Relaxed structures from a DFT study of PhSH adsorbed on TiN(111), with a full layer of O in the places of the next N

They can include metastable forms and reference structures, such as a clean host or a free molecule. Learned potentials proposed many of the starting structures, and made any amorphous part.

A slab (C6H6N36O24STi48), relaxed in r2SCAN+rVV10 with the first 48 atoms held:
121
Lattice="10.3475 0 0 -5.1737 8.9612 0 0 0 30" pbc="T T F"
O 1.725 0 5
O 6.898 0 5
O -0.862 1.494 5
O 4.311 1.494 5
O 1.725 2.987 5
O 6.898 2.987 5
O -0.862 4.481 5
O 4.311 4.481 5
O -3.449 5.974 5
O 1.725 5.974 5
O -0.862 7.468 5
O 4.311 7.468 5
Ti 3.449 0 5.95
Ti 8.623 0 5.95
Ti 0.862 1.494 5.95
Ti 6.036 1.494 5.95
Ti -1.725 2.987 5.95
Ti 3.449 2.987 5.95
Ti 0.862 4.481 5.95
Ti 6.036 4.481 5.95
Ti -1.725 5.974 5.95
Ti 3.449 5.974 5.95
Ti -4.311 7.468 5.95
Ti 0.862 7.468 5.95
N 0 0 7.17
N 5.174 0 7.17
N 2.587 1.494 7.17
N 7.761 1.494 7.17
N 0 2.987 7.17
N 5.174 2.987 7.17
N -2.587 4.481 7.17
N 2.587 4.481 7.17
N 0 5.974 7.17
N 5.174 5.974 7.17
N -2.587 7.468 7.17
N 2.587 7.468 7.17
Ti 1.725 0 8.389
Ti 6.898 0 8.389
Ti -0.862 1.494 8.389
Ti 4.311 1.494 8.389
Ti 1.725 2.987 8.389
Ti 6.898 2.987 8.389
Ti -0.862 4.481 8.389
Ti 4.311 4.481 8.389
Ti -3.449 5.974 8.389
Ti 1.725 5.974 8.389
Ti -0.862 7.468 8.389
Ti 4.311 7.468 8.389
N 3.45 0.002 9.61
N 8.625 0.002 9.611
N 0.863 1.495 9.609
N 6.036 1.495 9.608
N -1.723 2.989 9.612
N 3.449 2.988 9.611
N 0.864 4.481 9.61
N 6.037 4.481 9.608
N -1.723 5.975 9.606
N 3.451 5.975 9.606
N -4.31 7.469 9.61
N 0.864 7.469 9.609
Ti 0.006 0.006 10.822
Ti 5.177 0.004 10.819
Ti 2.584 1.495 10.821
Ti 7.758 1.496 10.817
Ti 0.006 2.986 10.822
Ti 5.178 2.988 10.82
Ti -2.585 4.489 10.82
Ti 2.591 4.487 10.819
Ti -0.002 5.977 10.82
Ti 5.173 5.975 10.819
Ti -2.582 7.465 10.817
Ti 2.591 7.465 10.818
N 1.723 0.009 12.061
N 6.9 0.003 12.057
N -0.853 1.495 12.063
N 4.317 1.496 12.057
N 1.723 2.982 12.065
N 6.899 2.987 12.059
N -0.862 4.484 12.057
N 4.313 4.484 12.057
N -3.446 5.975 12.056
N 1.727 5.976 12.056
N -0.862 7.468 12.056
N 4.31 7.469 12.056
Ti 3.456 0.004 13.285
Ti 8.628 0.006 13.3
Ti 6.036 1.505 13.324
Ti -1.724 3.005 13.297
Ti 3.454 3.003 13.289
Ti 0.873 4.5 13.29
Ti 6.042 4.493 13.292
Ti -1.717 5.988 13.307
Ti 3.459 5.983 13.307
Ti -4.3 7.469 13.278
Ti 0.868 7.477 13.29
Ti 0.87 1.508 13.362
O 5.175 0.001 14.23
O 2.598 1.49 14.228
O 7.76 1.494 14.2
O -0.005 2.997 14.224
O 5.175 2.986 14.232
O -2.586 4.486 14.231
O 2.588 4.483 14.231
O -0.001 5.976 14.233
O 5.173 5.975 14.234
O -2.587 7.47 14.234
O 2.588 7.463 14.228
O 5.175 8.952 14.226
H 0.996 0.164 16.91
C 8.661 0.179 17.046
H 1.568 8.2 17.023
H 4.028 8.201 17.01
C 7.273 0.183 17.057
H 5.485 1.376 17.097
C 6.568 1.38 17.098
C 9.359 1.389 17.078
S 0.769 1.476 17.079
C 7.265 2.584 17.123
C 8.653 2.595 17.11
H -1.156 3.536 17.117
H 6.727 3.524 17.137

A slab (C6H6N36O24STi48), relaxed in r2SCAN+rVV10 with the first 48 atoms held:
121
Lattice="10.3475 0 0 -5.1737 8.9612 0 0 0 30" pbc="T T F"
O 1.725 0 5
O 6.898 0 5
O -0.862 1.494 5
O 4.311 1.494 5
O 1.725 2.987 5
O 6.898 2.987 5
O -0.862 4.481 5
O 4.311 4.481 5
O -3.449 5.974 5
O 1.725 5.974 5
O -0.862 7.468 5
O 4.311 7.468 5
Ti 3.449 0 5.95
Ti 8.623 0 5.95
Ti 0.862 1.494 5.95
Ti 6.036 1.494 5.95
Ti -1.725 2.987 5.95
Ti 3.449 2.987 5.95
Ti 0.862 4.481 5.95
Ti 6.036 4.481 5.95
Ti -1.725 5.974 5.95
Ti 3.449 5.974 5.95
Ti -4.311 7.468 5.95
Ti 0.862 7.468 5.95
N 0 0 7.17
N 5.174 0 7.17
N 2.587 1.494 7.17
N 7.761 1.494 7.17
N 0 2.987 7.17
N 5.174 2.987 7.17
N -2.587 4.481 7.17
N 2.587 4.481 7.17
N 0 5.974 7.17
N 5.174 5.974 7.17
N -2.587 7.468 7.17
N 2.587 7.468 7.17
Ti 1.725 0 8.389
Ti 6.898 0 8.389
Ti -0.862 1.494 8.389
Ti 4.311 1.494 8.389
Ti 1.725 2.987 8.389
Ti 6.898 2.987 8.389
Ti -0.862 4.481 8.389
Ti 4.311 4.481 8.389
Ti -3.449 5.974 8.389
Ti 1.725 5.974 8.389
Ti -0.862 7.468 8.389
Ti 4.311 7.468 8.389
N 3.45 0.001 9.609
N 8.624 0.002 9.61
N 0.864 1.494 9.61
N 6.036 1.495 9.608
N -1.724 2.988 9.61
N 3.449 2.989 9.609
N 0.863 4.482 9.61
N 6.036 4.482 9.609
N -1.723 5.975 9.61
N 3.45 5.976 9.609
N -4.31 7.469 9.609
N 0.863 7.47 9.608
Ti 0.003 0 10.819
Ti 5.176 0.002 10.821
Ti 2.59 1.496 10.819
Ti 7.759 1.496 10.818
Ti 0.001 2.99 10.819
Ti 5.175 2.989 10.82
Ti -2.586 4.482 10.818
Ti 2.591 4.485 10.819
Ti 0.002 5.979 10.82
Ti 5.175 5.977 10.821
Ti -2.586 7.47 10.821
Ti 2.586 7.47 10.818
N 1.724 0.002 12.061
N 6.899 0.002 12.058
N -0.862 1.496 12.057
N 4.314 1.496 12.057
N 1.726 2.989 12.058
N 6.902 2.989 12.059
N -0.861 4.482 12.059
N 4.313 4.483 12.058
N -3.449 5.977 12.059
N 1.725 5.975 12.059
N -0.86 7.469 12.058
N 4.314 7.469 12.058
Ti 3.459 0.007 13.291
Ti 8.626 0.011 13.295
Ti 0.875 1.5 13.312
Ti 6.037 1.504 13.297
Ti -1.722 2.997 13.313
Ti 3.458 2.999 13.296
Ti 0.874 4.494 13.308
Ti 6.04 4.491 13.296
Ti -1.715 5.982 13.298
Ti 3.457 5.989 13.299
Ti -4.3 7.477 13.314
Ti 0.869 7.482 13.299
O 5.174 0.002 14.236
O 10.343 0.001 14.223
O 2.591 1.497 14.227
O 7.759 1.494 14.23
O 0.001 2.984 14.206
O 5.174 2.988 14.234
O -2.587 4.48 14.231
O 2.591 4.484 14.23
O 0.002 5.975 14.232
O 5.174 5.976 14.232
O -2.582 7.463 14.227
O 2.588 7.469 14.233
H 2.897 0.616 17.014
H 1.27 5.024 17.045
C -0.584 1.636 17.14
C 0.813 1.667 17.139
C -1.304 2.823 17.121
H 7.961 2.786 17.116
C 1.476 2.896 17.104
H 2.559 2.93 17.093
C -0.646 4.048 17.093
C 0.744 4.076 17.08
H -1.212 4.971 17.069
S 1.661 0.126 17.206
H 9.245 0.684 17.151

A slab (C6H6N36O24STi48), relaxed in r2SCAN+rVV10 with the first 48 atoms held:
121
Lattice="10.3475 0 0 -5.1737 8.9612 0 0 0 30" pbc="T T F"
O 1.725 0 5
O 6.898 0 5
O -0.862 1.494 5
O 4.311 1.494 5
O 1.725 2.987 5
O 6.898 2.987 5
O -0.862 4.481 5
O 4.311 4.481 5
O -3.449 5.974 5
O 1.725 5.974 5
O -0.862 7.468 5
O 4.311 7.468 5
Ti 3.449 0 5.95
Ti 8.623 0 5.95
Ti 0.862 1.494 5.95
Ti 6.036 1.494 5.95
Ti -1.725 2.987 5.95
Ti 3.449 2.987 5.95
Ti 0.862 4.481 5.95
Ti 6.036 4.481 5.95
Ti -1.725 5.974 5.95
Ti 3.449 5.974 5.95
Ti -4.311 7.468 5.95
Ti 0.862 7.468 5.95
N 0 0 7.17
N 5.174 0 7.17
N 2.587 1.494 7.17
N 7.761 1.494 7.17
N 0 2.987 7.17
N 5.174 2.987 7.17
N -2.587 4.481 7.17
N 2.587 4.481 7.17
N 0 5.974 7.17
N 5.174 5.974 7.17
N -2.587 7.468 7.17
N 2.587 7.468 7.17
Ti 1.725 0 8.389
Ti 6.898 0 8.389
Ti -0.862 1.494 8.389
Ti 4.311 1.494 8.389
Ti 1.725 2.987 8.389
Ti 6.898 2.987 8.389
Ti -0.862 4.481 8.389
Ti 4.311 4.481 8.389
Ti -3.449 5.974 8.389
Ti 1.725 5.974 8.389
Ti -0.862 7.468 8.389
Ti 4.311 7.468 8.389
N 8.629 0.001 9.613
N 0.862 1.488 9.615
N 6.037 1.495 9.618
N -1.717 2.976 9.596
N 3.458 3.001 9.594
N 0.863 4.482 9.618
N 6.036 4.487 9.615
N -1.727 5.979 9.616
N 3.456 5.976 9.614
N -4.309 7.468 9.606
N 0.847 7.467 9.595
N -1.729 8.957 9.616
Ti 2.612 1.533 10.781
Ti 7.784 1.495 10.834
Ti -0.009 2.968 10.826
Ti 5.164 3.01 10.83
Ti -2.564 4.445 10.79
Ti 2.613 4.483 10.828
Ti -0.01 5.993 10.838
Ti 2.545 7.467 10.782
Ti -0.011 8.943 10.826
Ti 5.202 6.021 10.882
Ti -2.636 7.47 10.879
Ti -5.146 8.919 10.872
N 1.755 0.047 12.014
N -3.422 5.936 12.025
N 4.259 7.468 12.012
N -0.863 1.499 12.055
N 4.312 1.507 12.056
N 1.737 2.992 12.056
N 6.909 2.983 12.059
N -0.861 4.471 12.063
N 4.31 4.477 12.059
N 1.716 5.98 12.057
N -0.855 7.469 12.06
N 1.716 8.956 12.059
Ti 3.421 0.012 13.207
Ti 0.886 1.461 13.202
Ti 6.06 4.514 13.205
Ti -1.758 5.981 13.216
Ti 3.46 6.01 13.201
Ti 3.477 8.931 13.203
Ti 6.052 1.507 13.323
Ti 0.859 4.494 13.326
Ti -1.716 3.006 13.359
Ti 3.449 2.991 13.375
Ti 0.873 7.486 13.367
O 5.187 0.004 14.235
O 2.588 1.498 14.25
O 7.76 1.498 14.236
O 0 2.988 14.237
O 5.165 2.977 14.24
O 2.581 4.468 14.239
O 0.014 5.976 14.234
O 7.759 4.476 14.256
O 2.587 7.467 14.25
O -5.167 8.953 14.324
O 5.152 5.957 14.37
O -2.552 7.484 14.377
Ti -4.294 7.45 14.856
H 7.702 0.014 16.862
H 8.96 2.144 16.877
C 8.776 0.01 16.995
C 9.486 1.206 17.001
H 1.081 2.124 17.043
H 5.597 5.397 17.014
H 3.713 6.824 17.035
C 0.525 1.197 17.094
C 4.266 7.755 17.084
S 6.627 6.246 17.185
C 5.667 7.747 17.192
H -2.874 8.945 17.229
C -3.958 8.956 17.185

A slab (C6H6N36O24STi48), relaxed in rev-vdW-DF2 with the first 48 atoms held:
121
Lattice="10.362 0 0 -5.181 8.9737 0 0 0 30.042" pbc="T T F"
O 1.727 0 5.007
O 6.908 0 5.007
O -0.863 1.496 5.007
O 4.317 1.496 5.007
O 1.727 2.991 5.007
O 6.908 2.991 5.007
O -0.863 4.487 5.007
O 4.317 4.487 5.007
O -3.454 5.982 5.007
O 1.727 5.982 5.007
O -0.863 7.479 5.007
O 4.317 7.479 5.007
Ti 3.454 0 5.958
Ti 8.635 0 5.958
Ti 0.863 1.496 5.958
Ti 6.045 1.496 5.958
Ti -1.727 2.991 5.958
Ti 3.454 2.991 5.958
Ti 0.863 4.487 5.958
Ti 6.045 4.487 5.958
Ti -1.727 5.982 5.958
Ti 3.454 5.982 5.958
Ti -4.317 7.479 5.958
Ti 0.863 7.479 5.958
N 0 0 7.18
N 5.181 0 7.18
N 2.591 1.496 7.18
N 7.772 1.496 7.18
N 0 2.991 7.18
N 5.181 2.991 7.18
N -2.591 4.487 7.18
N 2.591 4.487 7.18
N 0 5.982 7.18
N 5.181 5.982 7.18
N -2.591 7.479 7.18
N 2.591 7.479 7.18
Ti 1.727 0 8.401
Ti 6.908 0 8.401
Ti -0.863 1.496 8.401
Ti 4.317 1.496 8.401
Ti 1.727 2.991 8.401
Ti 6.908 2.991 8.401
Ti -0.863 4.487 8.401
Ti 4.317 4.487 8.401
Ti -3.454 5.982 8.401
Ti 1.727 5.982 8.401
Ti -0.863 7.479 8.401
Ti 4.317 7.479 8.401
N 3.455 0.002 9.623
N 8.636 0.002 9.624
N 0.864 1.497 9.622
N 6.045 1.497 9.621
N -1.726 2.993 9.624
N 3.454 2.993 9.623
N 0.865 4.488 9.623
N 6.046 4.488 9.622
N -1.725 5.984 9.62
N 3.455 5.984 9.62
N -4.316 7.48 9.623
N 0.865 7.48 9.622
Ti 0.005 0.005 10.836
Ti 5.184 0.004 10.834
Ti 2.59 1.498 10.836
Ti 7.771 1.498 10.833
Ti 0.005 2.992 10.836
Ti 5.185 2.993 10.835
Ti -2.588 4.494 10.836
Ti 2.594 4.492 10.835
Ti -0.001 5.986 10.835
Ti 5.181 5.985 10.835
Ti -2.586 7.478 10.833
Ti 2.594 7.477 10.835
N 1.726 0.008 12.075
N 6.909 0.003 12.072
N -0.856 1.498 12.076
N 4.322 1.498 12.071
N 1.726 2.989 12.078
N 6.909 2.993 12.072
N -0.863 4.49 12.072
N 4.319 4.49 12.072
N -3.451 5.984 12.071
N 1.73 5.984 12.072
N -0.862 7.479 12.072
N 4.317 7.48 12.071
Ti 3.461 0.005 13.305
Ti 8.64 0.007 13.315
Ti 6.046 1.506 13.332
Ti -1.726 3.007 13.313
Ti 3.459 3.005 13.31
Ti 0.872 4.504 13.309
Ti 6.05 4.498 13.31
Ti -1.721 5.995 13.324
Ti 3.463 5.992 13.324
Ti -4.309 7.481 13.299
Ti 0.869 7.488 13.308
Ti 0.87 1.508 13.361
O 7.771 1.497 14.233
O 5.183 0.002 14.258
O 2.601 1.494 14.255
O -0.003 3 14.252
O 5.182 2.991 14.259
O -2.59 4.492 14.259
O 2.592 4.489 14.259
O -0.001 5.984 14.261
O 5.181 5.984 14.261
O -2.59 7.481 14.262
O 2.592 7.476 14.257
O 5.182 8.967 14.254
H 1.031 0.165 17.013
C 8.701 0.225 17.148
H 4.049 8.244 17.116
H 1.577 8.279 17.132
C 7.308 0.248 17.16
C 9.419 1.429 17.169
S 0.821 1.496 17.156
H 5.527 1.475 17.189
C 6.618 1.462 17.191
C 7.335 2.661 17.206
C 8.728 2.651 17.192
H -1.079 3.592 17.19
H 6.806 3.615 17.212

A slab (C6H6N36O24STi48), relaxed in vdW-DF2 with the first 48 atoms held:
121
Lattice="10.6041 0 0 -5.3021 9.1834 0 0 0 30.744" pbc="T T F"
O 1.768 0 5.124
O 7.069 0 5.124
O -0.883 1.531 5.124
O 4.418 1.531 5.124
O 1.768 3.061 5.124
O 7.069 3.061 5.124
O -0.883 4.592 5.124
O 4.418 4.592 5.124
O -3.535 6.122 5.124
O 1.768 6.122 5.124
O -0.883 7.653 5.124
O 4.418 7.653 5.124
Ti 3.534 0 6.098
Ti 8.837 0 6.098
Ti 0.883 1.531 6.098
Ti 6.186 1.531 6.098
Ti -1.768 3.061 6.098
Ti 3.534 3.061 6.098
Ti 0.883 4.592 6.098
Ti 6.186 4.592 6.098
Ti -1.768 6.122 6.098
Ti 3.534 6.122 6.098
Ti -4.418 7.653 6.098
Ti 0.883 7.653 6.098
N 0 0 7.348
N 5.302 0 7.348
N 2.651 1.531 7.348
N 7.953 1.531 7.348
N 0 3.061 7.348
N 5.302 3.061 7.348
N -2.651 4.592 7.348
N 2.651 4.592 7.348
N 0 6.122 7.348
N 5.302 6.122 7.348
N -2.651 7.653 7.348
N 2.651 7.653 7.348
Ti 1.768 0 8.597
Ti 7.069 0 8.597
Ti -0.883 1.531 8.597
Ti 4.418 1.531 8.597
Ti 1.768 3.061 8.597
Ti 7.069 3.061 8.597
Ti -0.883 4.592 8.597
Ti 4.418 4.592 8.597
Ti -3.535 6.122 8.597
Ti 1.768 6.122 8.597
Ti -0.883 7.653 8.597
Ti 4.418 7.653 8.597
N 0.886 1.532 9.839
N 6.172 1.532 9.826
N -1.76 6.113 9.826
N 3.542 6.134 9.826
N 3.533 0.004 9.852
N 8.841 0.002 9.851
N -1.763 3.063 9.85
N 3.531 3.059 9.854
N 0.883 4.589 9.853
N 6.186 4.593 9.857
N -4.418 7.657 9.852
N 0.884 7.655 9.857
Ti 5.296 0.033 11.1
Ti 7.9 1.532 11.056
Ti 5.294 3.033 11.093
Ti -2.621 4.606 11.098
Ti 2.681 4.643 11.062
Ti -0.022 6.102 11.092
Ti 5.279 6.148 11.093
Ti -2.623 7.607 11.061
Ti 2.683 7.644 11.093
Ti 0.038 0.063 11.153
Ti 2.586 1.534 11.156
Ti 0.038 3.006 11.15
N 7.062 0.01 12.346
N 9.666 1.534 12.302
N 1.797 3.113 12.31
N 7.06 3.055 12.348
N 1.782 6.127 12.349
N -3.504 9.137 12.309
N 4.426 1.533 12.355
N -0.886 4.602 12.351
N 4.413 4.606 12.35
N -3.521 6.122 12.35
N -0.888 7.642 12.355
N 4.417 7.649 12.352
Ti 3.499 0.011 13.527
Ti 8.86 0.039 13.511
Ti -1.741 3.035 13.514
Ti 3.497 3.062 13.527
Ti 0.905 4.562 13.519
Ti -4.396 7.691 13.517
Ti 6.197 4.599 13.612
Ti 0.886 7.668 13.614
Ti 6.194 1.545 13.762
Ti -1.761 6.141 13.785
Ti 3.535 6.122 13.79
O 5.324 0.012 14.572
O 7.947 1.533 14.565
O 5.32 3.056 14.572
O -2.65 4.614 14.572
O 2.657 4.605 14.589
O -0.013 6.135 14.574
O 5.285 6.111 14.576
O -2.648 7.646 14.593
O 2.651 7.635 14.576
O 2.664 1.532 14.741
O -0.005 3.078 14.714
O 5.297 9.173 14.713
Ti 0.877 1.533 15.175
H 5.436 1.73 17.448
C 6.513 1.692 17.545
H 6.749 3.837 17.524
H 1.3 8.72 17.49
C 8.563 0.397 17.635
C 7.168 0.456 17.57
C 7.25 2.88 17.587
H 3.767 8.623 17.597
S 0.506 1.612 17.728
C 9.284 1.595 17.693
C 8.645 2.84 17.668
H -1.386 3.76 17.673
H 0.698 0.3 17.997
